Tetragonal CsLuScCAs from first principles

This crystal was derived from CsY2CAs (P4mm; itself a randomly generated crystal) by replacing Y by Lu, then making a 1 + 1 superlattice of Lu and Sc (001) planes (on the ordered crystal's own axes), then rearranging the Sc and Lu atoms into a pattern of space group P42mc.

Method
PBEsol: plane-wave DFT (VASP), gave the structure
B3LYP: hybrid DFT (VASP), at the PBEsol geometry
PET-OMat-S: machine-learned potential, relaxed for itself

Computing times, on virtual CPUs of a shared server
Method | k-points | One run
PBEsol (VASP) | 6×6×2 | 5.2 min on 1 CPU
B3LYP (VASP) | 3×3×1 | 2.1 min on 4 CPUs
PET-OMat-S | n/a | under 1 s on 1 CPU
One run is the wall time to compute the 10-atom cell from scratch, at fixed geometry with those k-points, plus any analysis of its bands, orbitals and charges, which differs between methods.

The B3LYP k-mesh misses a band edge, which was reached by a step of 0.09 eV along the PBEsol bands. The formation energy's elemental references include diamond-cubic C.

Properties
Method | Band gap (eV) | Formation energy (eV/atom) | Volume per atom (Å³) | Bulk modulus (GPa)
PBEsol | 0.48 | −0.389 | 30.26 | n/a
B3LYP | 1.74 | n/a | n/a | n/a
PET-OMat-S | n/a | −0.416 | 31.33 | 27

In PBEsol the gap is indirect; the conduction edge is mainly Sc d and Lu d. Local-orbital PBE in the program CP2K has no result, as it failed a test of convergence. mBJ in the program VASP has no result, as it failed a test of convergence.

Stability
At 0 K, PET-OMat-S finds no imaginary vibration in a supercell of 40 atoms. In PBEsol another ordering, of space group Pmm2, lies 6 meV/atom lower.

Structure
The crystal is tetragonal (P42mc). Its primitive cell in extended XYZ format, in Å:
10
Lattice="4.5074 0 0 0 4.5074 0 0 0 14.892" pbc="T T T"
C 2.254 2.254 4.625
C 2.254 2.254 12.071
As 0 0 2.511
As 0 0 9.957
Sc 2.254 0 4.096
Sc 0 2.254 11.542
Lu 2.254 0 11.503
Lu 0 2.254 4.057
Cs 2.254 2.254 0.524
Cs 2.254 2.254 7.97